Relaxed structures: IrPtSi4

In IrPtSi4, one Si atom in 16 was replaced by Al, Ga or Sb. All runs used one cell of 24 atoms, in which the atoms and the lattice relaxed.

IrPtSi4 (Fddd), relaxed in r2SCAN:
{"group": "Fddd", "origin": 2, "cell": {"a": 8.087, "b": 8.09, "c": 11.422}, "sites": [["Ir", "8b", 0.125, 0.125, 0.625], ["Pt", "8a", 0.125, 0.125, 0.125], ["Si", "32h", 0.122, 0.3721, 0.7499]]}

IrPtSi4 (Fddd), relaxed in PBEsol:
{"group": "Fddd", "origin": 2, "cell": {"a": 8.071, "b": 8.08, "c": 11.426}, "sites": [["Ir", "8a", 0.125, 0.125, 0.125], ["Pt", "8b", 0.125, 0.125, 0.625], ["Si", "32h", 0.1223, 0.3722, 0.2499]]}

Al substituting for Si in IrPtSi4 (Fddd), 1 in 16, relaxed in r2SCAN:
24
Lattice="-2.8652 2.8591 5.7264 2.8608 -2.8637 5.7265 5.7136 5.7103 -0.0046" pbc="T T T"
Pt 0.006 -0.006 0.021
Si 1.488 1.434 1.431
Si 4.244 4.259 1.429
Ir 2.82 -0.042 2.888
Pt 0.001 2.862 2.863
Pt 5.744 2.88 2.882
Ir 2.854 5.713 2.863
Si 4.286 1.383 4.229
Si 1.432 -1.399 4.34
Si 1.418 1.382 4.292
Si 1.424 4.325 4.31
Si 4.291 4.32 4.289
Si 4.285 7.109 4.3
Ir -0.007 0.002 5.743
Ir 5.683 0.026 5.68
Pt 2.883 2.824 5.683
Si 4.318 1.424 7.149
Al 1.402 4.281 7.143
Si -1.404 1.422 7.162
Si 1.397 1.45 7.159
Si 4.293 4.274 7.156
Si 7.108 4.278 7.16
Si 1.412 1.448 10.019
Si 4.287 4.254 10.016

Al substituting for Si in IrPtSi4 (Fddd), 1 in 16, relaxed in PBEsol:
24
Lattice="-2.8597 2.854 5.7184 2.8564 -2.8576 5.7185 5.7192 5.7146 -0.0035" pbc="T T T"
Pt 0.005 -0.005 0.021
Si 1.487 1.436 1.426
Si 4.249 4.263 1.424
Ir 2.82 -0.037 2.884
Pt 0.006 2.861 2.859
Pt 5.745 2.886 2.878
Ir 2.859 5.712 2.86
Si 4.287 1.391 4.219
Si 1.43 -1.398 4.331
Si 1.419 1.387 4.29
Si 1.429 4.323 4.3
Si 4.295 4.323 4.288
Si 4.293 7.112 4.292
Ir -0.006 0.002 5.736
Ir 5.681 0.035 5.672
Pt 2.887 2.825 5.674
Si 4.318 1.43 7.144
Si 1.401 1.451 7.146
Al 1.41 4.281 7.135
Si 4.297 4.277 7.144
Si -1.402 1.421 7.154
Si 7.113 4.286 7.156
Si 1.416 1.448 10.009
Si 4.292 4.26 10.006

Al substituting for Si in IrPtSi4 (Fddd), 1 in 16, relaxed in HSE06:
24
Lattice="-2.8591 2.8533 5.7065 2.8606 -2.8633 5.7123 5.6934 5.6903 -0.0042" pbc="T T T"
Pt 0.006 -0.005 0.02
Si 1.483 1.427 1.43
Si 4.232 4.244 1.428
Ir 2.813 -0.049 2.882
Pt -0.001 2.853 2.853
Pt 5.73 2.866 2.876
Ir 2.843 5.696 2.854
Si 4.278 1.37 4.221
Si 1.433 -1.402 4.332
Si 1.414 1.377 4.277
Si 1.419 4.31 4.296
Si 4.276 4.304 4.274
Si 4.27 7.085 4.289
Ir -0.004 -0.001 5.726
Ir 5.672 0.017 5.665
Pt 2.877 2.811 5.664
Si -1.401 1.419 7.135
Si 1.397 1.439 7.14
Si 4.309 1.414 7.126
Al 1.396 4.267 7.119
Si 4.283 4.254 7.138
Si 7.089 4.258 7.138
Si 1.411 1.439 9.986
Si 4.276 4.237 9.983

Ga substituting for Si in IrPtSi4 (Fddd), 1 in 16, relaxed in r2SCAN:
24
Lattice="-2.8641 2.8643 5.7213 2.8688 -2.8631 5.723 5.7249 5.7193 0.003" pbc="T T T"
Pt 0.004 -0.005 0.015
Si 1.481 1.434 1.432
Si 4.254 4.275 1.432
Ir 2.82 -0.046 2.899
Pt 0.002 2.865 2.864
Pt 5.768 2.899 2.901
Ir 2.862 5.722 2.869
Si 4.298 1.384 4.242
Si 1.435 -1.396 4.333
Si 1.423 1.39 4.291
Si 1.429 4.328 4.298
Si 4.302 4.332 4.293
Si 4.294 7.12 4.301
Ir 5.692 0.035 5.671
Pt 2.904 2.82 5.67
Ir 5.719 5.727 5.737
Ga 1.421 4.292 7.147
Si -1.399 1.432 7.155
Si 1.403 1.443 7.156
Si 4.334 1.431 7.15
Si 4.316 4.284 7.157
Si 7.125 4.292 7.16
Si 1.424 1.457 10.014
Si 4.305 4.267 10.015

Ga substituting for Si in IrPtSi4 (Fddd), 1 in 16, relaxed in PBEsol:
24
Lattice="-2.8597 2.8575 5.7154 2.8608 -2.8566 5.7156 5.7328 5.7264 0.0011" pbc="T T T"
Pt 0.004 -0.005 0.015
Si 1.481 1.437 1.425
Si 4.261 4.281 1.425
Ir 2.818 -0.04 2.893
Pt 0.006 2.863 2.861
Pt 5.77 2.908 2.894
Ir 2.869 5.723 2.864
Si 4.298 1.395 4.23
Si 1.432 -1.394 4.323
Si 1.423 1.393 4.29
Si 1.435 4.327 4.29
Si 4.306 4.335 4.291
Si 4.303 7.125 4.291
Ir -0.007 0.007 5.728
Ir 5.688 0.045 5.664
Pt 2.905 2.824 5.663
Si 1.405 1.445 7.143
Si 4.33 1.437 7.145
Ga 1.427 4.291 7.141
Si 4.319 4.29 7.143
Si -1.4 1.428 7.151
Si 7.129 4.3 7.155
Si 1.423 1.456 10.006
Si 4.307 4.272 10.006

Ga substituting for Si in IrPtSi4 (Fddd), 1 in 16, relaxed in HSE06:
24
Lattice="-2.8627 2.8614 5.7023 2.8641 -2.8605 5.7025 5.7098 5.7048 0.0012" pbc="T T T"
Pt 0.004 -0.005 0.015
Si 1.475 1.431 1.428
Si 4.243 4.266 1.428
Ir 2.811 -0.05 2.889
Pt -0.001 2.859 2.854
Pt 5.755 2.891 2.891
Ir 2.853 5.711 2.858
Si 4.287 1.378 4.227
Si 1.432 -1.395 4.322
Si 1.418 1.385 4.274
Si 1.422 4.321 4.283
Si 4.289 4.321 4.275
Si 4.28 7.105 4.287
Ir 5.679 0.032 5.648
Pt 2.896 2.811 5.648
Ir 5.702 5.712 5.716
Si -1.401 1.429 7.129
Si 1.398 1.439 7.132
Si 4.323 1.424 7.123
Ga 1.413 4.282 7.12
Si 4.304 4.273 7.132
Si 7.108 4.278 7.132
Si 1.417 1.451 9.977
Si 4.291 4.256 9.977

Sb substituting for Si in IrPtSi4 (Fddd), 1 in 16, relaxed in r2SCAN:
24
Lattice="-2.9019 2.9127 5.7453 2.9065 -2.8994 5.7411 5.7689 5.7729 0.0091" pbc="T T T"
Si 1.406 1.44 1.45
Si 4.289 4.405 1.447
Ir 2.838 -0.063 2.929
Pt -0.017 2.896 2.884
Ir 2.872 5.789 2.888
Pt 5.853 2.956 2.954
Si 1.417 4.38 4.232
Si 1.428 1.4 4.298
Si 4.333 1.387 4.341
Si 4.337 4.384 4.303
Si 4.308 7.196 4.333
Si 1.453 -1.402 4.369
Ir 5.745 0.029 5.683
Pt 2.949 2.825 5.666
Ir 5.752 5.794 5.75
Pt 2.872 8.678 5.751
Si 1.396 1.377 7.199
Si 4.378 1.439 7.165
Si -1.416 1.467 7.176
Sb 1.453 4.347 7.176
Si 4.438 4.342 7.197
Si 7.19 4.332 7.176
Si 1.43 1.478 10.048
Si 4.341 4.32 10.052

Sb substituting for Si in IrPtSi4 (Fddd), 1 in 16, relaxed in PBEsol:
24
Lattice="-2.8995 2.9075 5.7394 2.9046 -2.8927 5.7346 5.7652 5.7617 0.01" pbc="T T T"
Si 1.408 1.437 1.447
Si 4.287 4.393 1.446
Ir 2.836 -0.063 2.929
Pt -0.015 2.891 2.88
Ir 2.87 5.777 2.888
Pt 5.848 2.951 2.953
Si 1.417 4.368 4.232
Si 1.427 1.401 4.295
Si 4.331 1.387 4.332
Si 4.334 4.375 4.301
Si 4.306 7.186 4.327
Si 1.451 -1.401 4.367
Ir 5.742 0.03 5.675
Pt 2.947 2.82 5.66
Ir 5.747 5.786 5.742
Pt 2.872 8.661 5.746
Si 1.398 1.378 7.19
Si 4.374 1.436 7.159
Si -1.417 1.465 7.17
Sb 1.453 4.339 7.169
Si 4.43 4.333 7.189
Si 7.187 4.325 7.171
Si 1.431 1.473 10.037
Si 4.34 4.315 10.043

Sb substituting for Si in IrPtSi4 (Fddd), 1 in 16, relaxed in HSE06:
24
Lattice="-2.8931 2.9081 5.7296 2.902 -2.8888 5.7245 5.7506 5.7527 0.0142" pbc="T T T"
Si 1.403 1.434 1.447
Si 4.276 4.387 1.448
Ir 2.835 -0.06 2.921
Pt -0.017 2.888 2.875
Pt 5.833 2.943 2.945
Ir 2.864 5.772 2.883
Si 1.412 4.365 4.226
Si 1.426 1.4 4.286
Si 4.321 1.384 4.334
Si 4.325 4.371 4.294
Si 4.293 7.176 4.326
Si 1.449 -1.398 4.355
Ir 5.735 0.027 5.673
Pt 2.938 2.821 5.658
Ir 5.736 5.777 5.739
Pt 2.863 8.654 5.742
Si 4.369 1.436 7.147
Si 1.395 1.377 7.18
Si -1.41 1.469 7.155
Sb 1.451 4.337 7.158
Si 4.422 4.329 7.182
Si 7.174 4.32 7.16
Si 1.432 1.477 10.019
Si 4.333 4.311 10.026
